Relaxed structures from a DFT study of P on Ga's site at the As core of the 90° Shockley partial in GaAs (F-43m)

They can include metastable forms and reference structures, such as a clean host or a free molecule. Learned potentials proposed many of the starting structures, and made any amorphous part.

The defect in the dipole's cell (As288Ga287P, charge -2), relaxed in r2SCAN:
576
Lattice="19.6274 -19.6999 0.0151 21.968 19.6999 -0.0305 0 0 16.0337" pbc="T T T"
As 20.43 -16.824 0.012
Ga 22.719 -15.991 0.013
As 15.666 -13.547 0.01
As 22.624 -13.533 0.01
Ga 17.988 -12.719 0.012
As 10.972 -10.289 0.013
As 17.962 -10.258 0.01
As 24.884 -10.221 0.004
Ga 20.283 -9.436 0.009
As 20.319 -6.98 0.011
As 27.217 -6.961 0.007
Ga 22.638 -6.15 0.007
Ga 8.594 -6.123 0.014
Ga 15.695 -6.149 0.002
Ga 29.52 -6.139 0.025
As 8.502 -3.664 0.017
As 15.823 -3.691 -0.001
As 22.753 -3.697 0.011
As 29.597 -3.69 0.03
Ga 3.812 -2.867 0.015
Ga 18.184 -2.874 0.005
Ga 25.072 -2.859 -0.003
As 18.521 -0.429 0.006
As 25.396 -0.42 -0.01
Ga 1.12 0.416 0.028
Ga 20.844 0.416 -0.007
As 28.128 2.803 -0.013
As 35.418 2.804 0.02
As 21.136 2.867 0.001
As 14.354 3.004 -0.006
Ga 30.557 3.46 0.031
Ga 23.473 3.697 -0.002
Ga 37.728 3.692 -0.009
Ga 16.637 3.751 0.002
As 30.604 5.999 -0.016
As 16.707 6.187 0.004
As 23.58 6.156 -0.001
Ga 32.921 6.906 -0.014
Ga 19.002 6.992 -0.002
Ga 25.912 6.969 0
As 19.021 9.439 -0.002
As 25.945 9.432 -0.004
Ga 14.425 10.23 0.014
Ga 28.275 10.245 -0.001
Ga 21.319 10.264 -0.007
As 14.396 12.667 0.043
As 21.28 12.718 -0.011
As 28.247 12.714 -0.011
Ga 16.678 13.489 -0.016
Ga 23.582 13.542 -0.014
As 23.477 15.997 -0.022
Ga 18.839 16.804 -0.02
As 3.459 -0.415 0.082
Ga 7.909 0.401 0.059
Ga 31.896 -2.859 0.226
Ga 13.88 0.621 0.274
As 32.58 -0.5 0.724
Ga 11.638 0.614 1.307
Ga 12.173 -6.058 1.942
As 12.236 -3.573 1.854
As 34.778 -0.642 1.914
As 28.737 -0.452 1.946
As 10.964 2.937 1.898
Ga 8.702 7.024 1.948
As 16.976 -16.826 2.01
Ga 19.277 -15.99 2.016
As 19.165 -13.536 2.013
As 26.044 -13.499 1.991
Ga 14.457 -12.759 2.016
Ga 21.471 -12.714 2.012
As 14.459 -10.273 2.009
As 21.437 -10.259 2.01
As 28.306 -10.245 1.991
Ga 30.615 -9.486 2.002
Ga 9.812 -9.408 2.018
Ga 16.793 -9.44 2.016
Ga 23.74 -9.425 2.011
As 30.61 -7.063 2.007
As 16.834 -6.97 2.022
As 23.769 -6.976 2.011
As 9.825 -6.91 2.012
Ga 19.172 -6.156 2.017
Ga 26.076 -6.157 2.006
As 5.027 -3.673 2.025
As 19.295 -3.696 2.025
As 26.164 -3.707 2.005
Ga 35.141 -3.048 2.046
Ga 21.633 -2.861 2.012
Ga 28.47 -2.902 2.014
Ga 14.679 -2.812 1.983
As 21.924 -0.41 2.016
Ga 17.491 0.407 2.037
Ga 24.267 0.424 1.978
Ga 39.28 0.418 1.968
As 4.237 2.874 2.002
As 17.71 2.865 2.006
As 24.619 2.87 2.003
Ga 34.117 3.545 2.011
Ga 20.015 3.695 2.008
Ga 27 3.663 2.002
Ga 6.489 3.76 1.963
Ga 13.207 3.827 1.971
As 27.08 6.133 2
As 34.091 6.054 1.993
As 13.265 6.246 2.001
As 20.124 6.152 2.003
Ga 29.444 6.893 1.999
Ga 15.571 6.991 2.006
Ga 22.434 6.984 2.002
As 15.578 9.425 2.012
As 22.47 9.443 1.999
As 29.465 9.398 1.992
Ga 17.868 10.246 2.002
Ga 24.785 10.269 1.997
As 17.83 12.691 1.996
As 24.761 12.73 1.993
Ga 20.115 13.525 1.994
Ga 27.08 13.565 1.995
As 20.007 15.976 1.981
Ga 22.286 16.815 1.979
As 21.97 19.271 1.983
Ga 32.896 -6.276 2.097
Ga 7.346 -2.793 2.064
As 15.2 -0.401 2.064
Ga 4.655 0.425 2.07
As 31.686 2.716 2.107
As 32.873 -3.857 2.203
As 7.037 -0.337 2.206
Ga 31.04 0.292 2.403
As 11.748 -0.361 3.636
Ga 11.188 -2.752 3.915
As 38.156 -0.432 3.95
Ga 27.65 0.387 3.93
Ga 35.799 0.4 3.909
Ga 9.853 3.808 3.928
As 9.842 6.24 3.945
As 20.436 -16.826 4.02
Ga 22.726 -15.995 4.024
As 15.676 -13.545 4.013
As 22.615 -13.544 4.017
Ga 17.996 -12.72 4.016
Ga 24.906 -12.716 4.011
As 10.977 -10.267 4.021
As 17.969 -10.26 4.015
As 24.863 -10.271 4.012
Ga 27.159 -9.467 4.002
Ga 13.299 -9.394 4.004
Ga 20.288 -9.439 4.014
As 20.325 -6.983 4.015
As 27.157 -7.037 4.01
As 13.319 -6.903 3.984
Ga 29.467 -6.317 4.01
Ga 22.64 -6.15 4.013
Ga 15.676 -6.112 4.024
Ga 8.672 -6.008 4.022
As 29.453 -3.908 4.001
As 36.27 -3.799 4.049
As 22.755 -3.697 4.013
As 15.77 -3.645 4.036
As 8.698 -3.498 4.031
Ga 3.787 -2.88 4.018
Ga 18.153 -2.852 4.027
Ga 25.072 -2.87 4.005
As 3.449 -0.423 4.02
As 25.334 -0.418 3.999
Ga 1.13 0.418 4
Ga 20.838 0.42 4.046
As 28.138 2.823 4.029
As 35.425 2.842 3.987
As 14.278 2.873 3.961
As 21.142 2.872 4.013
As 7.57 3.001 3.993
Ga 16.576 3.681 4.004
Ga 23.476 3.705 4.004
Ga 37.748 3.695 3.977
As 16.678 6.136 4.007
As 30.591 6.088 4.048
As 23.59 6.167 4.004
Ga 32.933 6.937 3.998
Ga 12.133 7.026 4.005
Ga 18.978 6.961 4.006
Ga 25.923 6.988 3.999
As 19.009 9.413 4.003
As 12.127 9.451 4.009
As 25.966 9.458 3.998
Ga 14.44 10.195 4.029
Ga 21.307 10.249 4.004
Ga 28.302 10.287 3.989
As 21.273 12.704 3.998
As 28.307 12.776 3.99
Ga 16.7 13.463 4.025
Ga 23.573 13.531 3.995
As 23.46 15.985 3.987
Ga 18.872 16.811 3.991
As 18.496 -0.407 4.091
Ga 14.047 0.397 4.052
Ga 30.563 3.597 4.082
As 14.429 12.618 4.055
Ga 31.679 -3.052 4.198
Ga 8.069 0.612 4.294
As 31.13 -0.659 4.714
Ga 10.306 0.603 5.333
As 28.853 -0.616 5.806
As 34.824 -0.483 5.902
As 10.935 2.928 5.91
As 16.961 -16.829 6.019
Ga 19.268 -15.998 6.025
As 19.16 -13.541 6.024
As 26.04 -13.5 6.029
Ga 14.504 -12.707 6.016
Ga 21.466 -12.721 6.024
As 21.43 -10.266 6.022
As 28.306 -10.253 6.006
As 14.483 -10.237 6.005
Ga 30.609 -9.472 6.031
Ga 9.815 -9.396 6.024
Ga 16.813 -9.425 6.018
Ga 23.731 -9.437 6.015
As 16.852 -6.965 6.014
As 23.754 -6.989 6.02
As 30.603 -7.047 6.037
As 9.825 -6.904 6.027
Ga 19.187 -6.152 6.02
Ga 26.061 -6.193 6.017
Ga 12.172 -6.055 6.009
As 5.001 -3.704 6.016
As 19.313 -3.697 6.018
As 26.124 -3.75 6.02
As 12.224 -3.566 6.009
Ga 28.427 -3.018 5.992
Ga 21.651 -2.863 6.021
Ga 35.087 -2.947 6.006
Ga 7.305 -2.814 6.016
As 21.971 -0.416 6.031
Ga 24.292 0.435 6.017
Ga 39.291 0.417 5.958
As 4.23 2.877 6.018
As 17.686 2.865 6.019
As 24.609 2.883 6.014
Ga 13.226 3.72 5.975
Ga 20.006 3.688 6.014
Ga 26.97 3.694 6
Ga 34.237 3.682 6.014
Ga 6.493 3.759 6.023
As 20.117 6.148 6.014
As 34.153 6.149 5.999
As 13.251 6.17 5.996
As 27.071 6.16 6.009
Ga 8.705 7.01 5.967
Ga 15.554 6.953 6.014
Ga 22.431 6.976 6.009
Ga 29.413 6.978 6.018
As 15.578 9.389 6.026
As 22.466 9.435 6.008
As 29.452 9.453 6.008
Ga 17.871 10.213 6.015
Ga 24.783 10.256 6.004
As 17.85 12.654 6.016
As 24.75 12.715 6
Ga 20.123 13.524 6.005
Ga 27.068 13.539 5.992
As 20.025 15.98 5.998
Ga 22.301 16.822 5.998
As 22.007 19.283 5.986
Ga 32.907 -6.299 6.066
As 32.878 -3.876 6.122
Ga 14.635 -2.781 6.064
As 6.749 -0.402 6.098
Ga 4.468 0.412 6.061
Ga 17.311 0.42 6.087
As 31.911 2.819 6.084
As 14.918 -0.33 6.207
Ga 32.575 0.425 6.316
As 10.197 -0.386 7.641
Ga 10.812 -2.775 7.916
Ga 27.874 0.412 7.941
Ga 35.917 0.368 7.886
Ga 9.867 3.778 7.931
As 20.43 -16.826 8.034
Ga 22.719 -15.995 8.033
As 15.677 -13.538 8.026
As 22.621 -13.537 8.029
Ga 17.996 -12.713 8.03
Ga 24.902 -12.672 8.021
As 10.979 -10.255 8.032
As 17.968 -10.251 8.028
As 24.876 -10.23 8.022
Ga 13.312 -9.419 8.014
Ga 20.288 -9.432 8.028
Ga 27.181 -9.425 8.01
As 20.325 -6.974 8.03
As 27.201 -6.981 8.023
As 13.353 -6.945 7.992
Ga 29.508 -6.191 8.039
Ga 8.595 -6.12 8.034
Ga 15.702 -6.14 8.022
Ga 22.644 -6.147 8.029
As 36.238 -3.79 7.998
As 8.502 -3.662 8.037
As 15.829 -3.684 8.018
As 22.765 -3.689 8.03
As 29.559 -3.742 8.029
Ga 3.814 -2.869 8.038
Ga 18.191 -2.868 8.028
Ga 25.09 -2.86 8.027
As 18.53 -0.424 8.029
As 25.482 -0.416 7.96
As 38.229 -0.438 7.978
Ga 20.857 0.417 8.024
As 35.442 2.815 8
As 7.625 2.882 8.004
As 21.136 2.869 8.021
As 28.176 2.858 7.976
As 14.352 3.005 8.013
Ga 30.579 3.636 8.023
Ga 23.471 3.701 8.02
Ga 37.748 3.7 8.003
Ga 16.636 3.753 8.024
As 30.594 6.117 8.007
As 9.836 6.213 7.968
As 16.706 6.188 8.026
As 23.579 6.159 8.018
Ga 12.132 6.995 7.998
Ga 19.001 6.991 8.022
Ga 25.912 6.972 8.018
Ga 32.936 6.953 8.002
As 12.126 9.426 8.013
As 19.022 9.437 8.027
As 25.945 9.435 8.014
Ga 14.435 10.191 8.028
Ga 21.319 10.264 8.015
Ga 28.272 10.255 8.02
As 21.282 12.718 8.014
As 28.246 12.721 8.009
Ga 16.69 13.469 8.004
Ga 23.584 13.542 8.009
As 23.479 15.996 8.006
Ga 18.856 16.8 7.996
As 3.458 -0.417 8.108
Ga 1.118 0.415 8.059
Ga 7.907 0.399 8.079
As 14.418 12.617 8.05
Ga 31.878 -3.029 8.162
Ga 13.878 0.622 8.294
As 32.411 -0.634 8.512
Ga 11.636 0.614 9.327
As 34.708 -0.609 9.76
As 12.237 -3.571 9.873
As 10.964 2.937 9.918
As 16.976 -16.825 10.031
Ga 19.278 -15.99 10.038
As 19.166 -13.535 10.033
As 26.044 -13.497 10.011
Ga 14.463 -12.755 10.029
Ga 21.472 -12.712 10.031
As 14.463 -10.269 10.025
As 21.441 -10.256 10.03
As 28.302 -10.243 10.013
Ga 30.606 -9.476 10.029
Ga 9.816 -9.402 10.044
Ga 16.797 -9.436 10.034
Ga 23.744 -9.42 10.03
As 16.839 -6.967 10.04
As 23.777 -6.97 10.031
As 30.597 -7.049 10.042
As 9.827 -6.906 10.033
Ga 19.179 -6.152 10.037
Ga 12.175 -6.056 9.963
Ga 26.084 -6.147 10.027
As 5.028 -3.673 10.049
As 19.309 -3.692 10.044
As 26.185 -3.695 10.03
Ga 35.097 -3.026 10.005
Ga 21.652 -2.856 10.037
Ga 28.501 -2.9 10.041
Ga 14.68 -2.811 10.001
As 21.981 -0.409 10.024
As 28.756 -0.445 10.021
Ga 24.352 0.417 10
Ga 39.254 0.417 10.015
As 31.684 2.789 10.041
As 4.236 2.874 10.022
As 17.711 2.867 10.027
As 24.635 2.869 10.013
Ga 34.136 3.555 9.993
Ga 20.016 3.696 10.029
Ga 27.012 3.657 10.02
Ga 6.489 3.761 9.982
Ga 13.206 3.827 9.991
As 27.085 6.131 10.014
As 34.096 6.062 9.997
As 13.265 6.247 10.023
As 20.125 6.152 10.025
Ga 29.437 6.925 10.039
Ga 8.7 7.026 9.968
Ga 15.571 6.993 10.031
Ga 22.435 6.983 10.023
As 15.576 9.427 10.044
As 22.471 9.442 10.02
As 29.462 9.418 10.022
Ga 17.864 10.252 10.029
Ga 24.787 10.268 10.019
As 17.823 12.7 10.031
As 24.762 12.729 10.015
Ga 20.11 13.528 10.016
Ga 27.08 13.564 10.019
As 19.999 15.98 10.01
Ga 22.279 16.816 10.006
As 21.953 19.273 10.015
Ga 32.903 -6.329 10.083
Ga 7.346 -2.793 10.085
As 15.201 -0.4 10.081
Ga 4.654 0.425 10.092
Ga 17.491 0.409 10.056
As 32.875 -3.928 10.163
As 7.037 -0.337 10.227
Ga 31.019 0.407 10.19
As 11.748 -0.362 11.654
Ga 11.188 -2.752 11.933
As 32.342 -0.574 11.901
Ga 35.644 0.36 11.905
Ga 9.854 3.812 11.947
As 20.437 -16.822 12.041
Ga 22.728 -15.988 12.043
As 15.664 -13.56 12.03
As 22.622 -13.534 12.036
Ga 17.987 -12.726 12.035
Ga 24.913 -12.7 12.029
As 10.978 -10.285 12.04
As 17.967 -10.265 12.033
As 24.879 -10.249 12.031
Ga 13.296 -9.403 12.022
Ga 20.288 -9.439 12.034
Ga 27.175 -9.426 12.022
As 20.332 -6.982 12.034
As 27.191 -6.986 12.032
As 13.319 -6.91 12.002
Ga 29.492 -6.194 12.042
Ga 15.674 -6.116 12.041
Ga 22.649 -6.144 12.036
Ga 8.672 -6.01 12.044
As 22.779 -3.692 12.034
Ga 3.784 -2.878 12.039
Ga 18.155 -2.853 12.041
Ga 25.104 -2.859 12.049
As 3.443 -0.421 12.04
As 25.407 -0.416 12.029
As 38.071 -0.43 11.978
Ga 1.122 0.42 12.023
Ga 20.859 0.415 12.049
As 28.136 2.816 12.044
As 35.402 2.82 11.981
As 14.279 2.873 11.978
As 21.151 2.868 12.026
As 7.572 3.004 12.011
Ga 16.575 3.684 12.023
Ga 23.489 3.695 12.023
Ga 37.732 3.677 11.992
As 16.678 6.14 12.031
As 9.844 6.245 11.963
As 23.595 6.159 12.02
Ga 32.933 6.912 12.017
Ga 12.134 7.036 12.023
Ga 18.978 6.964 12.026
Ga 25.928 6.979 12.017
As 19.007 9.417 12.025
As 12.126 9.462 12.03
As 25.969 9.451 12.016
Ga 21.306 10.251 12.023
Ga 28.303 10.285 12.022
As 21.269 12.706 12.018
As 28.308 12.774 12.015
Ga 16.671 13.516 12.039
Ga 23.57 13.531 12.015
As 23.456 15.986 12.009
Ga 18.839 16.826 12.008
As 29.514 -3.761 12.063
As 36.211 -3.73 12.06
As 15.771 -3.648 12.052
As 8.699 -3.5 12.051
Ga 31.778 -2.936 12.127
As 18.509 -0.409 12.099
Ga 14.046 0.397 12.068
Ga 27.766 0.355 12.131
Ga 30.546 3.554 12.069
As 30.597 6.059 12.064
Ga 14.435 10.221 12.056
As 14.409 12.648 12.088
Ga 8.073 0.615 12.311
Ga 10.309 0.606 13.349
As 10.938 2.93 13.927
As 16.948 -16.829 14.038
Ga 19.259 -15.998 14.041
As 19.158 -13.54 14.041
As 26.045 -13.492 14.046
Ga 14.473 -12.75 14.034
Ga 21.467 -12.715 14.04
As 14.466 -10.27 14.022
As 21.438 -10.258 14.039
As 28.31 -10.237 14.023
Ga 9.814 -9.413 14.043
Ga 16.799 -9.443 14.034
Ga 23.742 -9.418 14.033
Ga 30.607 -9.443 14.045
As 16.844 -6.979 14.03
As 23.779 -6.968 14.039
As 9.825 -6.916 14.044
Ga 19.18 -6.16 14.035
Ga 12.17 -6.062 14.025
Ga 26.088 -6.139 14.04
As 5.001 -3.704 14.032
As 19.31 -3.704 14.031
As 12.224 -3.572 14.025
Ga 21.649 -2.868 14.033
Ga 35.019 -2.898 14.046
Ga 7.306 -2.813 14.032
As 21.969 -0.421 14.04
As 29.066 -0.439 14.009
As 34.657 -0.406 14.026
Ga 24.295 0.419 14.027
Ga 39.253 0.415 13.971
As 31.882 2.617 14.035
As 4.234 2.881 14.034
As 17.69 2.862 14.032
As 24.619 2.871 14.031
Ga 34.21 3.569 14.027
Ga 13.228 3.723 13.99
Ga 20.01 3.683 14.026
Ga 26.985 3.688 14.032
Ga 6.496 3.766 14.039
As 20.12 6.145 14.027
As 34.119 6.064 14.019
As 13.253 6.172 14.01
As 27.074 6.151 14.029
Ga 29.428 6.933 14.048
Ga 8.708 7.023 13.983
Ga 15.552 6.967 14.034
Ga 22.434 6.972 14.023
As 22.468 9.431 14.023
As 29.458 9.422 14.03
Ga 17.863 10.233 14.027
Ga 24.783 10.252 14.02
As 17.831 12.679 14.023
As 24.751 12.712 14.015
Ga 20.111 13.532 14.02
Ga 27.067 13.54 14.011
As 20.003 15.987 14.01
Ga 22.284 16.826 14.011
As 21.981 19.286 13.999
As 30.598 -7.013 14.054
Ga 32.882 -6.22 14.096
As 26.203 -3.696 14.051
Ga 14.634 -2.784 14.078
Ga 28.493 -2.793 14.062
As 6.752 -0.401 14.113
P 32.23 0.16 14.084
Ga 4.473 0.416 14.074
Ga 17.314 0.417 14.095
As 15.571 9.408 14.051
As 32.81 -3.788 14.165
As 14.92 -0.333 14.219
As 10.198 -0.387 15.656
Ga 10.812 -2.777 15.931
Ga 27.767 0.347 15.884
Ga 9.869 3.782 15.946
Ga 24.906 -12.665 16.037
Ga 13.301 -9.438 16.029
Ga 27.188 -9.407 16.027
As 13.347 -6.959 16.007
As 36.214 -3.77 16.016
As 38.197 -0.437 15.988
Ga 35.865 0.361 16.016
As 7.627 2.884 16.019
As 9.838 6.217 15.981
Ga 12.135 6.999 16.009
As 12.129 9.431 16.017
